Relaxed structures: amorphous Si80Ca20 oxynitride with 7% N

A learned potential made each cell by melting and quenching, and DFT then relaxed it at 0 K.

A cell of the glass, with its volume free (Ca7N4O59Si29), relaxed in r2SCAN+rVV10:
99
Lattice="11.2089 0 0 0 11.2089 0 0 0 11.2089" pbc="T T T"
O 2.237 4.4 0.027
Si 3.808 4.964 0.081
Si 9.211 9.755 0.072
O 3.731 6.58 0.199
O 8.01 1.72 0.318
O 8.888 5.896 0.495
O 1.069 6.699 0.545
Si 2.469 7.507 0.617
O 10.005 10.987 0.761
Si 8.034 7.197 0.956
O 3.368 10.484 1.001
Si 1.251 5.159 1.185
O 9.052 8.481 1.194
O 4.584 4.401 1.381
O 11.095 4.537 1.571
O 2.639 8.257 2.041
O 0.852 10.136 2.034
Si 10.835 0.058 2.136
Si 2.461 9.875 2.213
O 0.26 1.532 2.37
O 2.422 5.498 2.351
O 7.4 6.785 2.386
Si 3.904 4.905 2.77
Ca 9.42 5.036 2.966
O 4.953 5.983 3.418
Ca 10.357 8.653 3.364
O 9.923 10.851 3.362
O 9.428 2.906 3.505
Si 10.96 2.478 3.623
O 2.922 10.388 3.63
O 3.555 3.619 3.668
Si 6.421 6.63 3.691
O 6.899 10.83 3.746
O 0.851 3.661 3.843
O 10.167 6.705 4.427
O 6.156 8.109 4.353
O 7.368 5.602 4.524
Si 2.251 3.625 4.645
Si 6.952 9.563 4.647
Ca 8.593 0.953 4.668
O 8.507 9.097 4.896
O 10.972 1.694 5.08
Si 2.738 10.243 5.255
O 11.01 9.023 5.53
O 2.282 2.321 5.578
O 2.357 4.954 5.564
O 1.456 11.106 5.74
O 4.027 11.098 5.745
N 2.61 8.695 5.842
O 6.044 1.589 5.957
O 4.776 4.138 6.037
Si 1.026 1.4 6.095
Si 7.715 5.308 6.137
Si 10.19 6.686 6.053
O 6.318 10.006 6.149
Si 9.513 9.338 6.212
O 7.384 3.708 6.265
Si 5.421 0.153 6.429
O 9.356 5.303 6.386
Si 1.099 8.491 6.539
Si 5.926 3.116 6.559
Si 3.5 4.998 6.712
O 0.494 6.882 6.714
Ca 4.918 7.994 6.703
O 9.351 10.812 6.759
N 6.884 6.418 7.041
N 9.292 7.886 7.101
O 3.796 6.375 7.359
O 0.676 1.654 7.623
O 5.198 0.246 8.027
O 3.018 3.994 7.961
Si 7.907 7.303 8.005
O 0.779 9.185 7.958
O 5.611 3.025 8.15
Ca 10.706 11.124 8.601
O 6.964 8.499 8.713
Si 4.25 3.47 8.883
O 7.993 1.249 9.216
Ca 0.826 3.303 9.233
Ca 11.141 7.539 9.169
O 8.626 6.503 9.258
Si 4.45 0.73 9.367
O 3.614 2.114 9.48
O 3.24 10.896 9.622
O 10.811 5.222 9.759
O 10.419 1.992 10.008
O 8.501 3.882 10.026
O 4.638 4.539 10.003
O 10.024 9.274 10.011
Si 8.876 2.303 10.202
Si 9.267 5.302 10.161
Si 6.588 8.92 10.248
O 5.005 9.214 10.396
O 5.601 0.79 10.506
Si 7.216 0.641 10.565
O 2.402 8.632 10.646
Si 3.531 9.797 10.74
N 7.574 10.198 10.856
O 6.859 7.613 11.175

A cell of the glass, with its volume free (Ca7N4O57Si28), relaxed in r2SCAN+rVV10:
96
Lattice="11.1184 0 0 0 11.1184 0 0 0 11.1184" pbc="T T T"
Si 10.084 5.322 0.054
O 0.299 6.246 0.213
Si 5.615 6.988 0.177
Ca 7.29 1.481 0.274
Ca 0.963 10.309 0.268
O 5.374 0.392 0.513
Si 0.135 2.567 0.599
O 10.45 3.936 0.827
O 8.865 6.095 0.81
O 1.683 8.27 1.303
O 5.085 4.039 1.458
Si 0.778 6.956 1.59
N 5.184 6.812 1.7
O 3.543 10.068 1.736
O 0.411 1.66 1.881
Si 4.989 10.795 1.883
O 6.126 9.696 2.235
O 7.908 2.757 2.266
O 1.723 5.934 2.399
Si 9.029 6.583 2.384
Si 5.204 5.35 2.483
O 10.542 7.266 2.499
Si 2.322 9.281 2.508
O 7.928 7.709 2.687
N 1.03 10.293 2.716
O 4.921 0.898 3.016
Si 0.541 0.672 3.244
O 8.989 5.192 3.216
Si 7.874 3.972 3.353
O 6.492 4.917 3.352
Si 7.086 8.962 3.357
O 4.017 5.174 3.574
O 2.942 8.294 3.612
Si 2.421 5.417 3.745
O 8.081 10.075 3.889
O 1.795 3.952 3.963
O 10.306 0.596 4.073
Ca 8.225 1.153 4.228
O 1.652 1.385 4.216
O 6.029 8.356 4.438
Ca 10.335 9.31 4.473
Si 4.511 1.051 4.551
O 7.763 3.327 4.829
Si 2.113 2.721 4.924
O 3.776 2.458 5.022
O 3.748 10.843 4.998
O 2.227 6.304 5.076
Si 2.433 7.935 5.148
O 5.912 1.118 5.435
Ca 5.675 4.119 5.477
O 1.155 8.761 5.489
O 8.985 7.969 5.642
Si 5.465 7.762 5.815
O 5.425 6.187 6.026
N 3.839 8.375 6.142
O 1.474 3.095 6.359
Si 3.677 10.037 6.407
Si 6.128 0.482 6.93
Si 8.263 7.954 7.021
O 6.592 8.169 7.014
O 7.621 11.059 7.004
O 10.68 4.953 7.197
O 2.493 10.752 7.217
O 5.037 10.45 7.264
Si 0.599 3.757 7.546
O 8.372 6.373 7.731
O 5.266 4.127 7.812
O 5.827 1.593 8.04
O 10.805 2.611 8.211
O 0.495 9.417 8.166
Si 9.844 5.856 8.268
Ca 6.013 6.22 8.252
N 8.85 8.997 8.264
O 9.56 0.421 8.539
Si 8.267 10.577 8.481
Si 1.727 10.353 8.58
Si 5.044 2.825 8.679
O 1.63 4.281 8.694
O 10.693 7.131 8.702
O 3.488 2.415 9.027
Si 10.403 8.711 9.009
Si 10.696 1.319 9.138
O 1.011 0.584 9.243
O 9.639 4.985 9.65
O 2.71 9.894 9.748
O 7.249 10.94 9.656
Si 2.495 3.482 9.791
Ca 5.003 10.185 9.828
O 5.739 3.001 10.202
O 5.633 8.047 10.153
O 3.54 4.514 10.493
O 5.928 5.553 10.512
O 10.455 9.209 10.514
O 10.301 1.673 10.697
O 1.547 2.828 10.926
Si 5.054 4.249 11.007

A cell of the glass, with its volume free (Ca7N4O57Si28), relaxed in r2SCAN+rVV10:
96
Lattice="10.9581 0 0 0 10.9581 0 0 0 10.9581" pbc="T T T"
O 7.404 0.587 0.033
O 4.503 6.628 0.096
N 7.687 3.284 0.165
O 0.179 9.126 0.203
Si 6.604 1.982 0.382
Si 9.371 2.638 0.476
O 10.308 3.984 0.456
Si 2.721 3.654 0.875
Si 1.302 6.492 0.863
O 2.027 5.092 1.126
Si 9.59 5.304 1.064
O 1.775 2.374 1.368
O 6.425 5.491 1.362
O 10.725 6.357 1.432
Si 5.097 6.719 1.603
Ca 5.739 10.279 1.57
O 1.812 10.505 1.578
O 4.089 3.549 1.742
O 1.858 7.805 1.677
Si 0.926 9.161 1.653
O 6.194 1.645 1.902
O 9.518 1.913 1.866
O 3.957 0.999 2.045
O 5.74 8.127 1.965
Si 2.354 0.98 2.062
O 8.69 4.822 2.37
Si 4.905 2.417 2.633
Si 7.098 4.839 2.786
O 10.791 9.097 2.841
O 4.35 6.177 2.891
O 6.142 3.624 3.197
Ca 10.851 2.535 3.451
O 1.809 1.117 3.587
O 5.923 10.379 3.891
O 6.987 5.869 4.029
O 4.224 2.36 4.146
Ca 4.854 8.147 4.182
Si 10.298 9.265 4.355
O 2.677 8.622 4.542
N 1.829 3.464 4.642
Si 2.665 2.011 4.735
Ca 4.484 4.729 4.687
O 8.832 8.633 4.686
O 10.317 10.872 4.659
O 1.302 6.115 4.846
O 8.866 4.529 5.291
Si 1.698 7.618 5.281
Si 6.48 10.69 5.329
Si 7.446 5.308 5.536
O 0.314 8.546 5.452
O 7.954 0.42 5.56
O 9.937 2.226 5.739
Si 1.481 4.678 5.699
Si 9.507 0.677 5.866
O 4.545 6.72 5.895
N 2.792 0.99 6.038
Si 8.008 8.25 6.049
O 6.632 9.152 6.048
O 6.304 4.396 6.139
O 7.738 6.712 6.292
O 5.541 0.544 6.36
Si 9.654 3.729 6.51
O 0.155 4.433 6.608
O 2.778 4.983 6.663
Ca 1.866 10.014 6.689
O 2.239 7.544 6.874
Si 3.477 6.423 7.039
Si 4.105 1.004 7.056
O 10.173 10.935 7.212
O 8.779 8.737 7.378
O 8.784 3.607 7.795
Ca 6.627 3.068 7.944
N 4.362 2.315 8.024
O 3.851 10.504 7.986
Si 9.79 9.663 8.182
O 7.514 0.938 8.432
O 0.218 8.896 8.522
Ca 6.27 9.794 8.514
O 3.981 6.319 8.555
O 6.158 7.755 9.147
O 9.053 10.123 9.529
Si 3.897 2.297 9.595
Si 5.214 6.581 9.563
Si 3.567 10.437 9.644
Si 8.439 0.674 9.69
O 6.149 5.147 9.677
O 2.422 9.294 9.732
Si 1.021 8.528 9.903
O 3.006 0.956 10.03
O 9.626 1.688 10.128
O 1.241 6.949 10.236
O 3.054 3.525 10.259
O 5.324 2.279 10.443
O 4.926 10.11 10.376
Si 7.202 4.905 10.863
O 8.528 5.841 10.904

A cell of the glass, with its volume free (Ca8N6O59Si30), relaxed in r2SCAN+rVV10:
103
Lattice="11.0698 0 0 0 11.0698 0 0 0 11.0698" pbc="T T T"
N 4.636 3.946 0.13
Si 9.204 9.759 0.236
Si 5.57 2.626 0.264
O 0.769 7.125 0.322
O 0.378 1.633 0.356
O 5.884 7.697 0.449
O 0.13 4.319 0.451
O 1.449 10.019 0.611
Si 4.28 7.764 0.776
Ca 2.51 1.401 0.883
O 8.574 8.3 0.852
N 3.436 6.308 1.084
Si 3.817 4.664 1.335
Ca 7.693 0.921 1.422
O 9.997 10.462 1.486
O 2.383 3.783 1.656
O 5.599 2.148 1.9
Si 0.549 10.408 1.923
Si 0.862 4.356 1.951
O 4.158 8.837 1.98
Ca 10.467 7.099 2.142
O 8.286 2.824 2.438
O 1.245 0.575 2.637
O 10.936 3.327 2.779
O 4.568 4.533 2.842
O 1.061 5.685 2.818
O 9.229 5.389 2.881
O 0.543 9.11 2.958
Si 9.407 3.864 3.112
Si 5.138 3.032 3.203
Si 4.545 8.78 3.541
O 3.811 2.253 3.721
O 5.902 9.616 3.722
N 7.494 0.681 3.948
Si 7.758 2.286 3.987
O 4.777 7.215 4.038
O 6.374 3.147 4.247
Ca 0.126 1.624 4.347
Ca 2.719 5.735 4.407
O 9.755 8.25 4.353
O 3.291 9.309 4.391
O 7.313 7.21 4.536
Si 10.959 9.389 4.48
O 9.115 3.05 4.593
O 10.377 10.809 4.707
Si 6.71 10.569 4.791
Si 3.032 2.463 5.14
N 1.683 3.447 5.115
Si 5.87 7.009 5.277
Si 8.436 8.117 5.285
O 1.007 8.953 5.579
O 7.754 9.573 5.647
O 2.883 0.925 5.685
O 5.696 5.442 5.798
Si 2.592 8.773 5.78
O 5.52 11.06 5.847
O 4.161 3.137 6.09
O 10.734 5.038 6.239
O 2.935 7.273 6.19
Si 4.058 0.165 6.55
Si 0.735 3.789 6.465
O 8.171 4.602 6.508
O 8.932 7.146 6.506
O 5.742 7.964 6.524
O 10.981 2.403 6.838
Si 9.386 5.646 6.849
Si 6.621 4.771 6.923
O 3.324 9.799 6.904
O 6.219 3.294 7.515
Si 4.636 2.809 7.59
O 9.833 9.448 7.62
O 1.577 4.328 7.716
N 4.352 1.174 7.946
O 8.756 1.328 8.048
Si 10.322 1.642 8.149
Ca 4.365 8.092 8.176
O 6.673 5.695 8.297
Ca 7.779 10.203 8.281
O 9.285 5.7 8.518
O 0.168 0.4 8.605
O 3.979 3.896 8.563
Si 10.889 9.845 8.705
Si 2.489 4.284 9.037
O 1.314 9.192 8.985
O 5.429 10.068 9.03
Ca 8.067 3.169 9.128
Si 7.919 6.347 9.117
O 10.376 2.878 9.32
Si 4.534 0.263 9.419
O 7.597 7.946 9.413
O 2.434 5.758 9.667
O 1.881 3.116 9.976
O 3.051 10.889 9.98
O 10.233 9.443 10.155
Si 2.188 9.549 10.315
N 3.229 8.199 10.537
Si 0.351 2.958 10.603
O 4.88 1.259 10.666
O 7.817 5.987 10.725
O 7.954 10.589 10.797
O 7.1 2.514 10.877
Si 2.217 6.763 10.94
Si 7.408 7.558 11.066

A cell of the glass, with its volume free (Ca7N4O59Si29), relaxed in r2SCAN+rVV10:
99
Lattice="11.2028 0 0 0 11.2028 0 0 0 11.2028" pbc="T T T"
O 4.477 5.285 0.15
O 9.704 10.756 0.094
O 6.986 4.592 0.286
O 2.541 8.871 0.31
Si 6.096 8.668 0.403
Ca 10.323 1.771 0.518
Ca 9.11 5.483 0.56
O 7.404 9.6 0.585
O 6.456 7.101 0.767
Si 7.406 3.019 0.853
Si 5.869 5.608 0.879
Si 8.946 9.816 1.14
O 9.442 8.259 1.342
O 4.947 9.204 1.405
Si 3.358 9.349 1.613
O 8.737 3.397 1.675
O 6.24 2.608 1.945
O 0.583 7.265 1.882
O 2.942 10.869 1.988
O 2.683 5.743 2.341
O 3.773 3.357 2.38
O 5.704 5.179 2.429
Si 10.261 7.426 2.475
O 9.066 10.519 2.598
O 9.603 5.986 2.713
Si 5.318 3.623 2.779
O 1.11 3.707 2.767
Si 1.883 7.053 2.802
O 2.884 8.312 2.777
N 10.521 1.648 2.888
Si 2.588 4.269 2.999
O 0.579 10.524 3.109
Si 2.049 11.196 3.316
Si 10.303 0.062 3.375
O 1.919 1.531 3.758
Si 0.528 2.451 3.774
Ca 9.27 3.818 3.818
O 10.427 8.326 3.828
O 5.489 3.62 4.395
O 1.321 6.834 4.358
O 2.903 10.513 4.497
O 2.981 4.492 4.606
Si 0.24 7.907 5.003
O 10.004 11.038 4.958
N 11.156 3.122 5.176
Si 4.462 4.479 5.336
O 4.99 6.017 5.573
O 3.736 8.49 5.781
O 1.102 9.029 5.754
Si 2.607 9.654 5.798
O 10.548 7.098 6.075
O 7.91 0.687 6.196
Ca 0.943 4.859 6.187
O 8.725 9.052 6.151
O 8.022 3.546 6.281
Si 9.125 10.677 6.265
Si 4.404 7.22 6.514
O 4.269 3.647 6.673
O 8.254 6.301 6.838
Si 9.195 7.662 6.867
Si 7.633 2.072 6.992
O 2.585 10.652 7.062
Ca 10.979 1.935 7.244
O 3.111 6.409 7.161
Si 8.617 4.768 7.348
O 10.191 4.555 7.542
O 6.128 2.093 7.59
O 5.419 7.801 7.62
O 9.965 11.019 7.569
Si 4.706 2.782 7.962
O 1.633 3.531 7.966
O 8.693 2.056 8.28
O 0.81 6.761 8.344
O 4.84 10.386 8.281
O 9.669 7.98 8.385
O 7.315 9.575 8.433
Si 3.434 11.148 8.358
N 3.514 1.646 8.464
Si 2.417 6.816 8.546
Si 5.829 9.11 8.571
O 7.822 4.409 8.746
O 2.854 8.285 8.985
Si 2.084 2.456 9.119
O 4.803 3.927 9.133
Si 10.904 7.575 9.33
Ca 8.565 11.04 9.398
Ca 0.283 4.629 9.467
O 0.714 1.756 9.55
Si 8.412 3.096 9.595
O 2.717 5.704 9.649
O 2.543 10.73 9.666
O 0.484 8.902 9.855
Si 2.054 9.252 10.042
O 5.508 8.641 10.114
Si 3.714 4.526 10.168
O 9.765 3.625 10.326
O 10.532 6.478 10.407
O 2.628 3.345 10.454
N 7.626 2.092 10.685

A cell of the glass, with its volume free (Ca7N4O59Si29), relaxed in r2SCAN+rVV10:
99
Lattice="10.9439 0 0 0 10.9439 0 0 0 10.9439" pbc="T T T"
O 0.542 8.402 0.004
O 9.843 6.352 0.195
O 4.452 6.93 0.183
N 1.733 6.066 0.261
Ca 9.309 4.01 0.369
O 7.114 3.473 0.482
Si 3.001 1.445 0.707
Si 0.336 6.988 0.804
Si 3.201 6.5 1.05
O 3.306 2.959 1.19
O 7.549 6.605 1.355
O 10.414 10.918 1.443
O 6.079 0.898 1.496
O 2.979 0.532 2.033
O 2.984 7.845 1.998
O 3.507 5.339 2.19
N 0.366 7.199 2.444
O 8.838 4.514 2.533
Ca 5.578 7.544 2.479
O 6.734 9.416 2.538
Ca 6.57 3.136 2.607
Si 3.296 3.797 2.596
Si 6.83 0.012 2.686
O 8.292 0.805 2.765
Si 7.867 5.791 2.829
Si 9.869 0.458 2.898
Si 1.663 8.075 2.97
O 1.541 9.702 3.095
O 10.648 1.872 3.245
O 6.372 5.286 3.247
O 1.794 3.542 3.304
Si 2.69 10.759 3.455
O 4.382 3.267 3.647
O 8.396 6.812 3.909
Si 1.015 2.326 4.047
O 6.125 0.619 4.059
O 10.156 10.387 4.102
O 2.059 1.09 4.315
Ca 10.372 6.063 4.277
N 3.908 9.967 4.404
O 2.182 7.666 4.46
O 4.805 7.422 4.72
Si 3.555 8.324 5.056
Si 5.316 10.696 5.178
Ca 3.448 2.703 5.632
O 0.798 2.87 5.586
Ca 5.714 5.583 5.562
Si 10.225 10.299 5.72
O 6.276 9.699 6.027
O 4.771 0.894 6.232
O 0.621 9.545 6.232
O 8.884 9.605 6.186
O 10.27 0.853 6.32
O 10.826 6.45 6.305
O 3.14 8.614 6.628
Si 10.726 2.31 6.782
O 9.449 3.265 6.804
O 4.226 4.3 6.861
Si 7.538 9.233 6.975
O 2.448 0.233 7.139
Si 1.964 9.627 7.131
N 7.349 5.072 7.15
O 7.609 7.692 7.344
Si 3.973 0.611 7.698
Si 8.622 4.282 7.804
Si 10.749 6.417 7.857
Si 6.904 6.396 8.096
O 5.349 6.743 8.06
O 0.589 2.233 8.2
O 3.79 2.158 8.19
Si 4.214 3.764 8.371
O 7.581 10.018 8.412
O 9.774 5.251 8.468
O 4.55 10.352 8.492
O 1.25 6.022 8.552
O 10.369 7.878 8.571
O 1.732 9.122 8.674
O 8.203 3.334 9.115
O 5.575 3.871 9.219
Ca 4.237 8.219 9.18
O 3.077 4.381 9.367
Si 0.305 8.902 9.449
O 7.523 6.264 9.662
O 10.615 10.393 9.658
O 6.386 1.499 9.817
Si 0.644 2.35 9.809
Si 1.723 5.125 9.794
Si 6.79 3.077 9.912
Si 7.599 9.806 10
O 0.651 3.918 10.203
O 10.199 1.864 10.539
O 1.741 1.491 10.622
O 8.365 8.515 10.574
O 6.084 9.905 10.601
O 4.113 0.763 10.748
O 8.355 0.081 10.761
Si 9.933 0.279 10.871
Si 5.681 0.524 10.885
Si 8.287 6.943 10.9
